Relaxed structures: Au5Sn with Fe on 3 of 20 Au sites and Zn on 2 of 4 Sn sites

The cell and atoms relaxed within their starting symmetry. The learned potential PET-MAD chose the sites of any additives.

The crystal (Au17Fe3Sn2Zn2), relaxed in r2SCAN:
24
Lattice="7.5506 0.0768 0.0092 0.8017 7.3807 -0.0483 3.4497 3.0246 7.4046" pbc="T T T"
Au 2.881 4.948 0.037
Au 6.989 5.895 1.133
Au 5.121 3.722 1.291
Au 1.968 7.331 1.331
Au 2.553 2.542 1.558
Au 7.444 2.451 2.34
Au 5.599 8.337 2.407
Fe 1.649 4.877 2.501
Fe 4.061 5.971 2.452
Fe 3.184 8.106 3.63
Au 6.394 4.685 3.679
Sn 7.944 7.11 3.71
Zn 3.926 3.369 3.751
Au 8.869 3.23 4.633
Au 2.818 5.58 4.801
Au 6.065 2.103 4.906
Au 5.274 6.96 4.924
Au 9.278 8.039 6.049
Au 4.247 9.337 5.999
Au 7.647 5.624 6.209
Au 5.038 4.457 6.326
Zn 3.848 6.658 7.341
Au 9.894 4.337 7.364
Sn 8.081 10.369 7.35
